Relaxed structures from a DFT study of an O vacancy near the interface of amorphous HfO2 on amorphous InGaZnO4

They can include metastable forms and reference structures, such as a clean host or a free molecule. Learned potentials proposed many of the starting structures, and made any amorphous part.

A periodic cell (Ga20Hf40In20O159Zn20, charge +1, net moment 1 μB), relaxed in r2SCAN:
259
Lattice="11 0 0 0 11 0 0 0 26.3517" pbc="T T T"
O 7.915 1.01 0.025
O 6.093 8.367 0.07
In 1.738 9.301 0.248
O 4.386 5.694 0.433
O 5.184 0.068 0.457
Ga 0.879 4.327 0.717
O 3.461 8.257 0.666
O 10.365 5.565 0.846
In 9.545 2.154 0.908
Zn 5.234 2.01 1.011
O 0.235 7.938 1.111
O 7.626 9.773 1.515
Zn 6.988 7.499 1.606
O 7.188 5.426 1.697
In 4.841 9.572 1.836
O 0.744 10.289 1.831
In 1.877 1.037 1.93
In 9.699 9.572 1.858
O 0.742 2.833 1.974
O 1.846 5.365 1.975
Zn 7.278 0.592 2.065
O 3.658 2.147 2.195
Ga 9.006 5.507 2.221
In 3.653 6.587 2.222
O 6.656 2.427 2.317
O 8.811 7.463 2.268
Ga 0.673 6.771 2.487
O 9.271 0.825 2.626
O 9.231 3.654 2.639
O 5.369 7.755 2.778
O 3.19 10.44 2.834
Zn 2.96 3.767 2.909
Zn 6.207 4.204 2.932
O 2.001 7.834 3.128
O 5.84 10.872 3.384
O 4.508 4.888 3.453
O 10.457 5.93 3.622
Ga 1.594 9.614 3.589
Zn 4.213 0.925 3.727
In 0.103 3.841 3.795
Zn 8.149 2.459 3.857
O 10.354 9.295 3.918
O 1.208 0.624 4.089
O 7.654 6.018 4.509
In 9.123 7.616 4.501
In 10.179 0.38 4.605
O 1.992 4.011 4.581
In 5.781 7.224 4.77
Ga 6.827 10.404 4.838
O 6.745 3.309 4.99
O 3.664 6.831 4.953
O 7.3 8.681 4.969
O 8.15 0.718 5.206
O 10.178 2.642 5.196
O 3.708 1.738 5.385
O 2.044 9.447 5.447
In 3.654 4.813 5.553
Ga 7.254 4.841 5.866
Zn 5.396 2.199 6.041
In 1.99 0.646 6.098
Ga 2.982 8.022 6.131
O 5.958 0.112 6.319
O 5.634 5.628 6.325
O 9.914 7.552 6.455
O 10.935 10.772 6.52
O 4.746 8.49 6.707
Zn 0.374 8.837 6.779
Ga 10.599 3.077 6.945
Ga 7.712 1.016 7.068
O 0.058 4.794 7.405
O 8.318 4.937 7.373
O 1.809 7.473 7.427
Ga 4.858 10.166 7.459
O 0.957 1.946 7.63
O 3.263 4.506 7.581
Ga 9.756 6.129 7.554
O 6.419 2.28 7.677
Zn 5.539 6.982 7.735
O 3.126 10.761 7.716
O 9.148 2.207 7.769
Zn 1.723 5.632 8.052
O 8.424 10.635 8.066
In 10.352 0.438 8.48
O 7.157 7.292 8.732
In 7.72 3.522 8.882
O 0.576 9.583 8.875
O 5.7 10.425 9.058
Zn 2.017 2.28 9.156
Ga 4.164 4.566 9.259
O 4.453 6.491 9.256
O 10.238 6.715 9.306
In 7.532 9.222 9.256
Ga 2.362 10.039 9.256
Zn 5.44 1.4 9.405
O 3.901 2.694 9.572
O 6.025 4.534 10.025
O 2.358 5.401 10.094
Ga 10.894 8.35 10.082
O 3.588 8.937 10.061
O 2.148 0.489 10.32
O 7.062 2.059 10.267
O 9.975 1.015 10.467
O 8.947 4.01 10.537
Ga 3.106 7.155 10.534
In 6.248 6.639 10.582
O 9.264 9.06 10.592
Ga 9.548 5.728 10.704
O 1.294 2.733 10.962
O 6.463 8.801 11.14
Ga 4.877 9.852 11.131
O 1.358 7.89 11.151
O 5.069 0.673 11.348
In 8.111 0.654 11.298
Zn 0.586 0.698 11.53
In 3.389 1.846 11.579
Ga 1.69 4.389 11.574
O 8.135 6.447 11.636
Zn 6.616 3.399 11.689
O 10.953 5.194 11.799
O 4.442 6.771 11.901
O 3.47 3.939 12.144
In 9.726 3.199 12.341
In 8.524 8.496 12.488
O 0.303 10.066 12.596
O 7.815 2.215 12.877
Ga 4.36 5.28 12.936
O 4.232 9.457 12.867
Ga 1.051 8.442 12.995
O 8.044 10.562 13.04
O 6.098 4.594 13.18
O 10.729 1.663 13.252
O 10.354 7.586 13.296
O 2.649 1.125 13.381
O 1.221 4.017 13.612
O 1.969 6.737 13.633
Zn 5.653 8.499 13.589
Zn 7.692 5.83 13.663
Hf 0.146 5.79 13.835
O 7.265 7.689 13.888
Zn 10.137 10.81 13.87
O 9.357 4.652 13.953
Zn 3.291 10.466 14.179
Hf 1.382 2.211 14.463
Hf 7.365 1.039 14.618
O 1.891 8.978 14.738
O 4.177 5.578 14.806
O 5.622 2.323 15.09
Hf 3.19 7.392 15.228
Hf 5.687 4.297 15.404
O 4.829 8.404 15.418
O 8.89 10.925 15.38
O 0.614 0.352 15.549
O 7.405 5.2 15.637
O 8.439 2.426 15.716
O 6.048 10.89 15.738
O 10.862 5.792 15.826
O 2.809 2.681 15.912
O 0.051 2.805 15.976
Hf 9.298 4.268 16.112
O 3.254 10.825 16.105
Hf 4.506 1.292 16.543
Hf 9.941 1.15 16.567
Hf 1.243 9.773 16.671
O 7.588 7.823 16.908
O 2.393 7.567 17.025
Hf 6.073 9.155 16.984
O 10.808 8.19 17.113
O 5.437 4.302 17.35
Hf 1.721 3.203 17.588
Hf 0.645 6.41 17.633
O 10.908 4.297 17.751
O 10.361 10.537 17.765
O 8.392 4.625 17.883
O 5.865 1.496 18.037
O 5.186 7.485 17.957
Hf 6.806 6.082 18.132
Hf 9.034 8.659 18.131
O 9.265 1.87 18.337
O 3.454 2.225 18.321
O 7.582 10.085 18.27
O 2.168 10.104 18.358
O 2.134 5.092 18.515
O 4.964 10 18.549
O 0.961 1.76 18.659
Hf 3.596 8.444 19.025
Hf 5.247 3.226 19.175
Hf 9.766 3.654 19.292
O 10.605 6.196 19.34
O 8.152 7.138 19.256
O 1.703 7.66 19.621
Hf 6.318 0.247 19.713
Hf 9.886 0.342 19.665
Hf 2.616 0.724 19.716
O 5.864 5.278 19.703
O 10.034 9.054 19.904
O 6.871 2.502 20.182
O 4.598 1.238 20.396
Hf 1.423 5.695 20.427
O 8.63 4.706 20.507
O 3.04 9.851 20.605
O 8.178 0.018 20.688
O 0.649 0.101 20.669
O 0.414 3.992 20.654
O 4.297 7.567 20.67
O 9.769 2.099 20.794
O 4.162 3.821 20.786
Hf 9.266 6.584 20.963
Hf 0.837 9.048 21.036
O 2.308 1.982 21.335
O 6.028 9.925 21.445
Hf 4.699 5.695 21.6
O 0.197 6.972 21.735
Hf 7.535 3.537 21.791
Hf 0.438 2.222 21.905
O 7.963 7.793 21.859
O 2.572 5.901 22.006
Hf 4.144 2.306 22.329
O 6.529 5.198 22.293
Hf 4.229 9.197 22.282
Hf 7.946 9.754 22.339
O 10.14 9.525 22.519
O 2.118 8.645 22.588
O 4.037 0.193 22.835
O 8.961 5.571 22.839
O 6.171 2.393 22.872
O 5.123 7.367 23.098
O 4.178 4.262 23.21
O 8.717 2.881 23.289
O 0.645 0.798 23.444
O 0.431 3.397 23.515
Hf 1.546 6.947 23.495
Hf 7.259 6.718 23.581
O 8.543 0.098 23.927
O 7.294 8.759 24.069
O 3.277 2.095 24.284
Hf 9.695 4.399 24.39
Hf 10.411 10.399 24.354
O 3.982 9.238 24.504
O 6.134 0.284 24.561
Hf 7.313 1.973 24.605
O 0.096 6.004 24.593
O 2.968 6.305 24.698
Hf 4.133 0.216 24.877
O 5.909 5.809 24.89
O 0.636 8.598 24.872
Hf 1.219 2.029 25.019
Hf 4.012 4.322 25.182
O 8.506 6.322 25.231
Hf 4.596 7.389 25.344
O 8.243 3.584 25.648
O 5.578 3.031 25.721
Hf 7.281 9.994 25.774
O 10.797 0.771 25.892
O 10.757 3.305 25.915
Hf 10.163 7.262 25.874
O 9.313 9.235 25.876
O 2.268 3.668 26.005
O 2.387 0.373 26.103
Zn 6.841 4.797 26.272

A periodic cell (Ga20Hf40In20O159Zn20), relaxed in r2SCAN:
259
Lattice="11 0 0 0 11 0 0 0 26.3517" pbc="T T T"
O 7.916 1.011 0.016
O 6.098 8.362 0.059
In 1.742 9.298 0.248
O 5.18 0.067 0.448
O 4.385 5.694 0.425
Ga 0.874 4.329 0.715
O 3.468 8.257 0.661
O 10.35 5.555 0.828
In 9.54 2.16 0.914
Zn 5.235 2.01 1.015
O 0.248 7.927 1.103
O 7.616 9.78 1.509
Zn 6.989 7.508 1.61
O 7.186 5.433 1.699
In 4.84 9.579 1.839
O 0.742 10.287 1.819
In 1.868 1.04 1.936
In 9.695 9.583 1.857
O 0.734 2.837 1.969
O 1.844 5.372 1.963
Zn 7.284 0.599 2.075
O 3.653 2.148 2.186
Ga 9.006 5.513 2.22
In 3.658 6.587 2.226
O 8.82 7.474 2.246
O 6.666 2.435 2.301
Ga 0.682 6.777 2.493
O 9.279 0.813 2.612
O 9.228 3.656 2.64
O 5.37 7.764 2.776
O 3.184 10.443 2.829
Zn 2.962 3.767 2.911
Zn 6.215 4.207 2.949
O 2.008 7.843 3.124
O 4.505 4.895 3.439
O 5.833 10.884 3.378
O 10.456 5.936 3.612
Ga 1.587 9.62 3.594
Zn 4.202 0.928 3.731
In 0.101 3.845 3.801
Zn 8.153 2.472 3.874
O 10.363 9.3 3.911
O 1.202 0.628 4.082
O 7.656 6.036 4.494
In 9.127 7.627 4.5
In 10.175 0.382 4.615
O 1.992 4.028 4.573
In 5.778 7.249 4.778
Ga 6.821 10.422 4.838
O 7.306 8.702 4.949
O 6.731 3.337 4.971
O 3.658 6.836 4.95
O 8.142 0.743 5.192
O 10.171 2.645 5.197
O 3.695 1.748 5.38
O 2.041 9.456 5.446
In 3.663 4.816 5.554
Ga 7.256 4.862 5.858
Zn 5.38 2.218 6.044
In 1.98 0.658 6.106
Ga 2.978 8.028 6.131
O 5.952 0.127 6.316
O 5.641 5.655 6.324
O 9.921 7.567 6.448
O 10.935 10.79 6.53
O 4.748 8.504 6.693
Zn 0.37 8.857 6.797
Ga 10.593 3.089 6.95
Ga 7.712 1.032 7.067
O 0.064 4.809 7.38
O 8.321 4.954 7.361
O 1.811 7.491 7.437
Ga 9.761 6.142 7.548
Ga 4.857 10.176 7.46
O 0.95 1.961 7.645
O 3.266 4.516 7.582
O 6.415 2.296 7.668
Zn 5.548 7.007 7.741
O 3.122 10.77 7.716
O 9.142 2.223 7.775
Zn 1.724 5.642 8.048
O 8.433 10.64 8.04
In 10.338 0.465 8.513
O 7.165 7.326 8.736
In 7.703 3.55 8.879
O 0.571 9.601 8.892
O 5.689 10.439 9.063
Zn 2.007 2.289 9.174
Ga 4.162 4.577 9.261
O 4.453 6.51 9.256
O 10.262 6.714 9.298
In 7.544 9.254 9.286
Ga 2.362 10.048 9.256
Zn 5.435 1.413 9.399
O 3.893 2.698 9.58
O 6.014 4.552 10.033
O 2.372 5.398 10.095
Ga 10.907 8.344 10.089
O 3.585 8.947 10.065
O 2.15 0.492 10.336
O 7.044 2.096 10.268
O 9.941 1.055 10.525
O 8.985 4.014 10.492
Ga 3.112 7.161 10.539
In 6.256 6.646 10.578
O 9.282 9.041 10.618
Ga 9.568 5.729 10.698
O 1.276 2.731 10.985
Ga 4.874 9.856 11.135
O 1.369 7.882 11.164
O 6.451 8.79 11.165
In 8.024 0.6 11.278
O 5.091 0.674 11.369
Zn 0.579 0.668 11.534
In 3.398 1.838 11.588
Ga 1.7 4.389 11.574
O 8.147 6.431 11.634
Zn 6.59 3.379 11.703
O 10.972 5.198 11.795
O 4.444 6.772 11.915
O 3.477 3.932 12.146
In 9.734 3.118 12.252
In 8.526 8.475 12.506
O 0.326 10.06 12.623
O 7.805 2.183 12.875
Ga 4.361 5.275 12.939
O 4.22 9.448 12.868
Ga 1.054 8.425 13.007
O 8.065 10.543 13.075
O 6.094 4.575 13.19
O 10.733 1.651 13.284
O 10.358 7.575 13.319
O 2.667 1.124 13.399
O 1.246 4.015 13.625
Zn 7.712 5.794 13.639
Zn 5.636 8.448 13.553
O 1.967 6.727 13.651
Hf 0.138 5.763 13.826
Zn 10.097 10.8 13.843
O 9.368 4.611 13.937
O 7.252 7.648 13.883
Zn 3.293 10.456 14.184
Hf 1.383 2.207 14.46
Hf 7.375 1.025 14.62
O 4.179 5.564 14.814
O 1.896 8.966 14.758
O 5.628 2.313 15.097
Hf 3.192 7.377 15.234
Hf 5.693 4.286 15.4
O 4.833 8.389 15.411
O 8.895 10.912 15.403
O 0.63 0.35 15.575
O 7.413 5.183 15.632
O 8.449 2.412 15.72
O 6.048 10.883 15.745
O 10.855 5.777 15.827
O 2.817 2.667 15.922
O 0.064 2.8 15.988
Hf 9.299 4.254 16.097
O 3.265 10.808 16.114
Hf 4.508 1.282 16.544
Hf 9.952 1.139 16.57
Hf 1.251 9.767 16.669
O 7.59 7.815 16.905
O 2.398 7.549 17.037
Hf 6.072 9.144 16.973
O 10.81 8.182 17.112
O 5.446 4.298 17.352
Hf 1.721 3.192 17.588
Hf 0.643 6.399 17.623
O 10.911 4.29 17.758
O 10.359 10.527 17.778
O 8.395 4.617 17.88
O 5.868 1.492 18.04
O 5.187 7.476 17.955
Hf 6.809 6.073 18.125
Hf 9.035 8.655 18.128
O 9.268 1.86 18.342
O 3.456 2.218 18.328
O 7.579 10.074 18.271
O 2.171 10.096 18.364
O 2.135 5.085 18.515
O 4.966 9.992 18.547
O 0.963 1.751 18.666
Hf 3.597 8.438 19.021
Hf 5.251 3.222 19.174
Hf 9.761 3.646 19.286
O 10.609 6.197 19.337
O 8.153 7.132 19.252
O 1.707 7.658 19.629
Hf 6.319 0.238 19.708
Hf 9.889 0.337 19.669
Hf 2.618 0.718 19.717
O 5.866 5.277 19.701
O 10.031 9.041 19.909
O 6.877 2.504 20.182
O 4.603 1.233 20.398
Hf 1.423 5.692 20.421
O 8.63 4.705 20.503
O 3.046 9.847 20.607
O 8.177 0.013 20.686
O 0.652 0.093 20.671
O 0.411 3.99 20.652
O 4.301 7.563 20.668
O 9.768 2.095 20.8
O 4.164 3.817 20.783
Hf 9.268 6.582 20.958
Hf 0.839 9.042 21.035
O 2.31 1.979 21.334
O 6.03 9.919 21.444
Hf 4.699 5.692 21.596
O 0.197 6.968 21.735
Hf 7.541 3.537 21.792
Hf 0.44 2.226 21.905
O 7.965 7.789 21.856
O 2.572 5.898 22.001
Hf 4.147 2.303 22.327
O 6.529 5.196 22.291
Hf 4.232 9.195 22.28
Hf 7.95 9.751 22.338
O 10.14 9.523 22.517
O 2.119 8.642 22.588
O 4.037 0.191 22.832
O 8.96 5.563 22.833
O 6.171 2.394 22.867
O 5.125 7.364 23.095
O 4.177 4.261 23.207
O 8.714 2.882 23.298
O 0.644 0.798 23.441
O 0.431 3.399 23.512
Hf 1.545 6.945 23.493
Hf 7.259 6.716 23.578
O 8.544 0.093 23.923
O 7.295 8.758 24.064
O 3.276 2.094 24.279
Hf 9.691 4.405 24.398
Hf 10.41 10.399 24.355
O 3.985 9.236 24.499
O 6.133 0.286 24.556
Hf 7.306 1.979 24.61
O 0.094 6.007 24.592
O 2.969 6.304 24.692
Hf 4.131 0.214 24.876
O 5.91 5.805 24.886
O 0.634 8.597 24.87
Hf 1.217 2.026 25.018
Hf 4.009 4.322 25.18
O 8.507 6.321 25.221
Hf 4.599 7.387 25.345
O 5.574 3.028 25.716
O 8.237 3.59 25.654
Hf 7.278 9.997 25.771
O 10.794 0.769 25.886
O 10.754 3.3 25.909
Hf 10.16 7.264 25.878
O 9.311 9.236 25.875
O 2.262 3.67 25.998
O 2.384 0.373 26.093
Zn 6.833 4.801 26.281

A periodic cell (Ga20Hf40In20O159Zn20, charge +2), relaxed in r2SCAN:
259
Lattice="11 0 0 0 11 0 0 0 26.3517" pbc="T T T"
O 7.913 1.011 0.034
O 6.087 8.374 0.08
In 1.734 9.308 0.246
O 4.387 5.697 0.441
O 5.187 0.074 0.467
Ga 0.887 4.327 0.72
O 3.455 8.26 0.672
In 9.549 2.152 0.902
O 10.383 5.578 0.867
Zn 5.231 2.014 1.008
O 0.224 7.952 1.118
O 7.636 9.768 1.522
Zn 6.988 7.497 1.602
O 7.19 5.424 1.693
In 4.84 9.569 1.834
O 0.746 10.293 1.845
In 1.886 1.038 1.926
In 9.703 9.564 1.86
O 0.749 2.832 1.981
O 1.849 5.36 1.99
Zn 7.272 0.589 2.057
O 3.662 2.149 2.206
Ga 9.007 5.505 2.224
In 3.645 6.593 2.216
O 6.644 2.423 2.333
O 8.803 7.456 2.29
Ga 0.663 6.766 2.482
O 9.259 0.845 2.642
O 9.232 3.656 2.64
O 5.366 7.75 2.781
O 3.195 10.44 2.843
Zn 2.958 3.771 2.908
Zn 6.195 4.206 2.905
O 1.992 7.828 3.135
O 5.846 10.866 3.391
O 4.511 4.887 3.47
O 10.459 5.927 3.636
Ga 1.6 9.612 3.586
Zn 4.222 0.927 3.725
Zn 8.143 2.452 3.841
In 0.104 3.841 3.792
O 10.343 9.296 3.927
O 1.211 0.624 4.099
O 7.653 6.004 4.524
In 9.119 7.61 4.504
In 10.18 0.382 4.599
O 1.993 3.998 4.591
In 5.782 7.2 4.76
Ga 6.832 10.388 4.84
O 6.762 3.282 5.015
O 3.666 6.829 4.961
O 7.29 8.663 4.99
O 8.157 0.693 5.224
O 10.184 2.643 5.199
O 3.719 1.73 5.394
O 2.042 9.443 5.451
In 3.644 4.813 5.553
Ga 7.252 4.824 5.874
Zn 5.412 2.179 6.038
In 1.995 0.639 6.094
Ga 2.982 8.019 6.134
O 5.963 0.1 6.324
O 5.627 5.606 6.328
O 9.906 7.543 6.463
O 10.934 10.762 6.517
O 4.74 8.482 6.722
Zn 0.373 8.826 6.764
Ga 10.602 3.071 6.943
Ga 7.711 1.001 7.072
O 0.05 4.784 7.429
O 8.314 4.926 7.385
O 1.804 7.464 7.423
Ga 4.856 10.16 7.461
O 0.961 1.938 7.623
O 3.258 4.5 7.58
Ga 9.749 6.121 7.561
O 6.421 2.264 7.689
Zn 5.533 6.967 7.728
O 3.127 10.758 7.717
O 9.152 2.195 7.767
Zn 1.72 5.627 8.056
O 8.419 10.634 8.093
In 10.36 0.424 8.463
O 7.152 7.273 8.726
In 7.73 3.499 8.886
O 0.576 9.575 8.869
Zn 2.022 2.28 9.145
O 5.706 10.416 9.053
In 7.521 9.202 9.239
Ga 4.166 4.559 9.255
O 4.453 6.477 9.252
O 10.218 6.721 9.313
Ga 2.359 10.035 9.257
Zn 5.446 1.391 9.413
O 3.905 2.694 9.566
O 6.036 4.522 10.013
O 2.349 5.406 10.09
Ga 10.882 8.358 10.081
O 3.587 8.932 10.056
O 2.141 0.492 10.307
O 7.078 2.031 10.27
O 10.001 0.999 10.438
Ga 3.102 7.152 10.528
O 8.925 4.01 10.558
In 6.24 6.633 10.582
O 9.25 9.075 10.577
Ga 9.533 5.729 10.71
O 1.299 2.741 10.944
O 1.349 7.895 11.138
O 6.463 8.8 11.117
Ga 4.878 9.847 11.131
O 5.046 0.671 11.328
In 8.177 0.693 11.322
Zn 0.597 0.709 11.533
In 3.382 1.854 11.572
Ga 1.684 4.393 11.573
O 8.124 6.461 11.632
Zn 6.648 3.414 11.682
O 10.941 5.194 11.796
O 4.437 6.768 11.886
O 3.465 3.944 12.139
In 9.742 3.24 12.379
In 8.522 8.514 12.48
O 0.276 10.058 12.569
O 7.838 2.239 12.875
Ga 4.361 5.283 12.932
O 4.243 9.463 12.867
Ga 1.048 8.445 12.984
O 7.983 10.568 13.007
O 10.733 1.664 13.225
O 6.102 4.606 13.165
O 10.348 7.588 13.275
O 2.63 1.12 13.362
O 1.201 4.017 13.597
O 1.968 6.74 13.615
Zn 5.672 8.544 13.622
Zn 7.68 5.85 13.678
Hf 0.146 5.805 13.841
O 7.276 7.713 13.889
Zn 10.2 10.811 13.909
O 9.35 4.677 13.958
Zn 3.289 10.473 14.176
Hf 1.385 2.215 14.466
Hf 7.361 1.04 14.61
O 1.887 8.984 14.717
O 4.176 5.584 14.796
O 5.619 2.326 15.079
Hf 3.189 7.4 15.218
O 8.895 10.931 15.348
Hf 5.681 4.3 15.407
O 4.825 8.411 15.423
O 0.607 0.35 15.527
O 7.399 5.203 15.635
O 8.432 2.429 15.712
O 6.053 10.89 15.731
O 10.865 5.798 15.825
O 2.807 2.692 15.901
O 0.043 2.804 15.964
Hf 9.293 4.272 16.118
O 3.25 10.835 16.096
Hf 4.51 1.294 16.541
Hf 9.932 1.156 16.563
Hf 1.239 9.769 16.675
O 7.587 7.823 16.91
O 2.386 7.579 17.01
Hf 6.076 9.159 16.993
O 10.807 8.19 17.111
O 5.43 4.3 17.347
Hf 1.724 3.208 17.588
Hf 0.647 6.412 17.638
O 10.907 4.297 17.743
O 10.364 10.54 17.752
O 8.39 4.629 17.884
O 5.866 1.496 18.033
O 5.186 7.488 17.959
Hf 6.805 6.086 18.138
Hf 9.034 8.657 18.133
O 9.265 1.875 18.332
O 3.454 2.226 18.313
O 7.587 10.089 18.266
O 2.167 10.106 18.353
O 2.134 5.093 18.512
O 4.965 10.003 18.551
O 0.962 1.763 18.652
Hf 3.598 8.445 19.029
Hf 5.244 3.224 19.175
Hf 9.771 3.658 19.296
O 10.603 6.19 19.341
O 8.151 7.14 19.259
O 1.703 7.657 19.613
Hf 6.318 0.251 19.717
Hf 9.886 0.343 19.66
Hf 2.616 0.725 19.714
O 5.865 5.275 19.704
O 10.037 9.058 19.9
O 6.868 2.497 20.18
O 4.595 1.241 20.393
Hf 1.424 5.696 20.43
O 8.633 4.705 20.514
O 3.037 9.852 20.604
O 8.18 0.017 20.687
O 0.648 0.103 20.667
O 0.418 3.99 20.654
O 4.298 7.569 20.673
O 9.772 2.098 20.787
O 4.162 3.821 20.788
Hf 9.265 6.586 20.968
Hf 0.838 9.05 21.036
O 2.308 1.981 21.334
O 6.028 9.93 21.447
Hf 4.7 5.695 21.603
O 0.2 6.974 21.734
Hf 7.527 3.535 21.786
Hf 0.439 2.217 21.904
O 7.96 7.797 21.86
O 2.574 5.902 22.009
Hf 4.143 2.307 22.331
O 6.531 5.2 22.297
Hf 4.228 9.199 22.284
Hf 7.944 9.757 22.339
O 10.14 9.527 22.521
O 2.119 8.645 22.588
O 4.038 0.194 22.838
O 8.965 5.584 22.847
O 6.17 2.39 22.875
O 5.123 7.371 23.103
O 4.179 4.263 23.213
O 8.717 2.883 23.279
O 0.648 0.797 23.448
O 0.431 3.393 23.516
Hf 1.549 6.948 23.495
Hf 7.26 6.721 23.584
O 8.543 0.103 23.932
O 7.297 8.76 24.075
O 3.277 2.095 24.288
Hf 9.702 4.395 24.38
Hf 10.412 10.401 24.353
O 3.979 9.241 24.509
O 6.136 0.282 24.568
Hf 7.318 1.969 24.601
O 0.098 6.003 24.596
O 2.969 6.307 24.704
Hf 4.135 0.218 24.879
O 5.908 5.812 24.894
O 0.637 8.599 24.874
Hf 1.222 2.033 25.02
Hf 4.018 4.325 25.185
O 8.505 6.323 25.245
Hf 4.595 7.393 25.344
O 8.254 3.577 25.645
O 5.583 3.035 25.726
Hf 7.285 9.993 25.776
O 10.799 0.775 25.898
O 10.763 3.314 25.92
Hf 10.165 7.262 25.872
O 9.315 9.236 25.878
O 2.276 3.666 26.014
O 2.39 0.375 26.113
Zn 6.859 4.801 26.259
